Relaxed structures: P63/mmc AuSn(10-10) on Fd-3m SrPd2(100)

4 cells of AuSn(10-10) on 3 of SrPd2(100), with [0001] along [011]; the film is strained by −0.8% and −4.2% in the plane and +3.7% along its normal. The learned potential PET-MAD placed the film on the substrate, for up to three pairs of terminations. DFT then relaxed up to 6 Å on each side of the interface, with the rest of the substrate held and the rest of the film rigid, and the same atoms of each slab alone.

The strained slab of P63/mmc AuSn(10-10) alone (32 Au and 32 Sn atoms), relaxed in r2SCAN+rVV10:
64
Lattice="5.5391 0 0 0 16.6174 0 0 0 28" pbc="T T F"
Sn 4.571 2.271 6.968
Sn 4.572 6.423 6.968
Sn 4.57 10.577 6.972
Sn 4.567 14.732 6.97
Au 0.422 0.191 8.264
Au 3.174 0.196 8.256
Au 0.421 4.346 8.265
Au 3.173 4.346 8.255
Au 0.422 8.504 8.267
Au 3.173 8.498 8.257
Au 0.423 12.658 8.268
Au 3.173 12.654 8.256
Sn 1.801 2.268 9.53
Sn 1.8 6.419 9.53
Sn 1.804 10.578 9.53
Sn 1.805 14.732 9.53
Sn 4.568 0.167 10.747
Sn 4.567 4.322 10.747
Sn 4.566 8.476 10.749
Sn 4.569 12.631 10.749
Au 0.42 2.245 12.065
Au 3.178 2.241 12.065
Au 0.419 6.398 12.067
Au 3.178 6.397 12.064
Au 0.422 10.55 12.064
Au 3.18 10.552 12.066
Au 0.422 14.707 12.065
Au 3.18 14.705 12.066
Sn 1.798 0.166 13.426
Sn 1.798 4.32 13.426
Sn 1.798 8.474 13.426
Sn 1.798 12.629 13.426
Sn 4.567 2.24 14.562
Sn 4.567 6.395 14.562
Sn 4.567 10.549 14.562
Sn 4.567 14.703 14.562
Au 0.416 0.164 15.939
Au 3.185 0.165 15.938
Au 0.416 4.319 15.939
Au 3.185 4.319 15.938
Au 0.416 8.473 15.939
Au 3.185 8.473 15.938
Au 0.416 12.627 15.939
Au 3.185 12.628 15.938
Sn 1.799 2.243 17.253
Sn 1.799 6.397 17.253
Sn 1.799 10.551 17.253
Sn 1.799 14.706 17.253
Sn 4.569 0.17 18.467
Sn 4.569 4.324 18.467
Sn 4.569 8.479 18.467
Sn 4.569 12.633 18.467
Au 0.404 2.246 19.742
Au 3.194 2.25 19.742
Au 0.404 6.401 19.742
Au 3.194 6.404 19.742
Au 0.404 10.555 19.742
Au 3.194 10.559 19.742
Au 0.404 14.709 19.742
Au 3.194 14.713 19.742
Sn 1.796 0.172 21.032
Sn 1.796 4.326 21.032
Sn 1.796 8.481 21.032
Sn 1.796 12.635 21.032

The interface (32 Au, 36 Pd, 32 Sn and 18 Sr atoms), relaxed in r2SCAN+rVV10:
118
Lattice="5.5391 0 0 0 16.6174 0 0 0 40.32" pbc="T T F"
Sr 5.537 0.005 7.077
Sr 5.537 5.544 7.077
Sr 5.537 11.083 7.077
Pd 1.424 2.771 8.171
Pd 4.11 2.77 8.175
Pd 1.424 8.31 8.171
Pd 4.11 8.309 8.175
Pd 1.424 13.849 8.171
Pd 4.11 13.849 8.175
Sr 2.768 0.003 9.219
Sr 2.768 5.542 9.219
Sr 2.768 11.081 9.219
Pd 0.001 1.378 10.06
Pd 0.002 4.167 10.058
Pd 0.001 6.917 10.06
Pd 0.002 9.707 10.058
Pd 0.001 12.456 10.06
Pd 0.002 15.246 10.058
Sr 2.769 2.772 11.103
Sr 2.769 8.312 11.103
Sr 2.769 13.851 11.103
Pd 1.384 0.002 12.045
Pd 4.156 0.003 12.046
Pd 1.384 5.541 12.045
Pd 4.156 5.542 12.046
Pd 1.384 11.08 12.045
Pd 4.156 11.081 12.046
Sr 5.533 2.787 13.026
Sr 5.528 8.311 13.03
Sr 5.533 13.834 13.026
Pd 2.822 1.38 14.004
Pd 2.78 4.157 13.994
Pd 2.744 6.895 13.968
Pd 2.744 9.726 13.969
Pd 2.78 12.465 13.993
Pd 2.822 15.242 14.003
Sr 0.092 0.002 15.022
Sr 5.497 5.501 15.086
Sr 5.495 11.119 15.089
Pd 1.335 8.309 15.813
Pd 4.113 8.309 15.803
Pd 1.359 2.772 15.865
Pd 1.361 13.847 15.864
Pd 4.102 2.792 16.066
Pd 4.105 13.829 16.063
Sr 2.944 16.614 17
Sr 2.681 6.152 17.607
Sr 2.675 10.451 17.617
Pd 5.462 7.012 17.794
Pd 5.457 9.605 17.796
Pd 0.194 1.418 18.012
Pd 0.099 4.152 17.955
Pd 0.096 12.466 17.955
Pd 0.202 15.201 18.014
Sn 2.542 2.862 18.309
Sn 2.544 13.742 18.305
Au 3.871 8.305 19.884
Au 1.543 0.006 20.018
Sn 5.253 5.764 20.046
Sn 5.247 10.854 20.048
Au 4.338 0.002 20.067
Au 4.69 2.86 20.265
Au 4.688 13.764 20.263
Au 1.166 8.312 20.35
Au 1.744 4.046 20.654
Au 1.738 12.572 20.656
Sn 2.77 6.312 21.743
Sn 2.768 10.306 21.742
Sn 2.732 1.788 21.84
Sn 2.727 14.831 21.838
Sn 0.017 16.615 22.733
Sn 5.52 4.08 22.888
Sn 0 8.305 22.904
Sn 5.518 12.531 22.889
Au 4.159 6.193 24.215
Au 4.158 10.415 24.215
Au 4.163 2.015 24.259
Au 1.382 2.062 24.319
Au 1.383 6.247 24.288
Au 1.382 10.365 24.287
Au 1.381 14.548 24.32
Au 4.162 14.598 24.257
Sn 2.767 4.151 25.625
Sn 2.767 8.306 25.625
Sn 2.767 12.46 25.625
Sn 2.767 16.614 25.625
Sn 5.536 2.071 26.76
Sn 5.536 6.226 26.76
Sn 5.536 10.38 26.76
Sn 5.536 14.534 26.76
Au 1.385 4.15 28.137
Au 4.154 4.15 28.136
Au 1.385 8.304 28.137
Au 4.154 8.305 28.136
Au 1.385 12.459 28.137
Au 4.154 12.459 28.136
Au 1.385 16.613 28.137
Au 4.154 16.613 28.136
Sn 2.768 2.074 29.452
Sn 2.768 6.228 29.452
Sn 2.768 10.383 29.452
Sn 2.768 14.537 29.452
Sn 5.538 0.001 30.665
Sn 5.538 4.156 30.665
Sn 5.538 8.31 30.665
Sn 5.538 12.464 30.665
Au 1.373 2.078 31.94
Au 4.162 2.081 31.941
Au 1.373 6.232 31.94
Au 4.162 6.236 31.941
Au 1.373 10.386 31.94
Au 4.162 10.39 31.941
Au 1.373 14.541 31.94
Au 4.162 14.544 31.941
Sn 2.765 0.003 33.23
Sn 2.765 4.158 33.23
Sn 2.765 8.312 33.23
Sn 2.765 12.466 33.23

The interface (32 Au, 36 Pd, 32 Sn and 18 Sr atoms), relaxed in r2SCAN+rVV10:
118
Lattice="5.5391 0 0 0 16.6174 0 0 0 40.32" pbc="T T F"
Pd 1.396 2.767 7.092
Pd 4.146 2.767 7.096
Pd 1.396 8.307 7.092
Pd 4.146 8.306 7.096
Pd 1.396 13.846 7.092
Pd 4.146 13.845 7.096
Sr 2.775 0.001 7.437
Sr 2.775 5.54 7.437
Sr 2.775 11.079 7.437
Pd 0.003 1.371 8.94
Pd 0.003 4.17 8.938
Pd 0.003 6.911 8.94
Pd 0.003 9.71 8.938
Pd 0.003 12.45 8.94
Pd 0.003 15.249 8.938
Sr 2.769 2.772 9.788
Sr 2.769 8.311 9.788
Sr 2.769 13.85 9.788
Pd 1.405 0.001 10.803
Pd 4.138 0.001 10.803
Pd 1.405 5.54 10.803
Pd 4.138 5.54 10.803
Pd 1.405 11.079 10.803
Pd 4.138 11.079 10.803
Sr 0 2.77 11.762
Sr 0 8.309 11.762
Sr 0 13.848 11.762
Pd 2.77 9.688 12.742
Pd 2.77 12.459 12.728
Pd 2.769 1.393 12.815
Pd 2.769 4.144 12.824
Pd 2.77 6.902 12.772
Pd 2.77 15.253 12.753
Sr 0 0.042 13.689
Sr 0 5.503 13.689
Sr 0 11.068 13.66
Pd 1.4 13.837 14.647
Pd 4.137 13.837 14.648
Pd 1.397 8.311 14.686
Pd 4.14 8.31 14.686
Pd 1.383 2.758 14.838
Pd 4.151 2.758 14.838
Sr 2.769 0.005 15.65
Sr 2.769 11.075 15.551
Sr 2.769 5.53 15.685
Pd 5.538 12.458 16.542
Pd 5.538 15.197 16.492
Pd 5.538 6.955 16.56
Pd 5.537 9.716 16.606
Pd 5.536 4.17 16.812
Pd 5.535 1.342 16.904
Sr 2.765 8.378 17.74
Sr 2.766 13.803 17.701
Sr 2.762 2.732 17.826
Sn 5.534 11.198 18.863
Sn 5.535 15.582 19.018
Sn 5.533 6.937 19.132
Sn 5.53 2.951 19.26
Au 4.116 0.846 20.437
Au 1.403 0.853 20.446
Au 1.364 9.205 20.433
Au 4.159 9.213 20.433
Au 1.353 13.289 20.421
Au 4.168 13.285 20.423
Au 1.415 4.997 20.46
Au 4.11 4.999 20.46
Sn 2.76 15.35 21.746
Sn 2.765 2.913 21.805
Sn 2.764 7.128 21.755
Sn 2.757 11.254 21.761
Sn 5.529 0.833 22.924
Sn 5.533 4.998 22.936
Sn 5.53 9.154 22.939
Sn 5.529 13.307 22.935
Au 1.373 2.914 24.272
Au 4.15 2.915 24.273
Au 1.376 7.072 24.26
Au 4.147 7.07 24.261
Au 1.376 11.23 24.263
Au 4.144 11.229 24.261
Au 1.376 15.385 24.258
Au 4.145 15.386 24.258
Sn 2.761 0.842 25.617
Sn 2.761 4.997 25.617
Sn 2.761 9.151 25.617
Sn 2.761 13.305 25.617
Sn 5.53 2.917 26.753
Sn 5.53 7.071 26.753
Sn 5.53 11.226 26.753
Sn 5.53 15.38 26.753
Au 1.379 0.841 28.13
Au 4.148 0.841 28.129
Au 1.379 4.995 28.13
Au 4.148 4.996 28.129
Au 1.379 9.15 28.13
Au 4.148 9.15 28.129
Au 1.379 13.304 28.13
Au 4.148 13.304 28.129
Sn 2.762 2.919 29.445
Sn 2.762 7.074 29.445
Sn 2.762 11.228 29.445
Sn 2.762 15.382 29.445
Sn 5.532 0.847 30.658
Sn 5.532 5.001 30.658
Sn 5.532 9.155 30.658
Sn 5.532 13.31 30.658
Au 1.367 2.923 31.933
Au 4.157 2.927 31.934
Au 1.367 7.077 31.933
Au 4.157 7.081 31.934
Au 1.367 11.232 31.933
Au 4.157 11.235 31.934
Au 1.367 15.386 31.933
Au 4.157 15.39 31.934
Sn 2.759 0.849 33.223
Sn 2.759 5.003 33.223
Sn 2.759 9.157 33.223
Sn 2.759 13.312 33.223
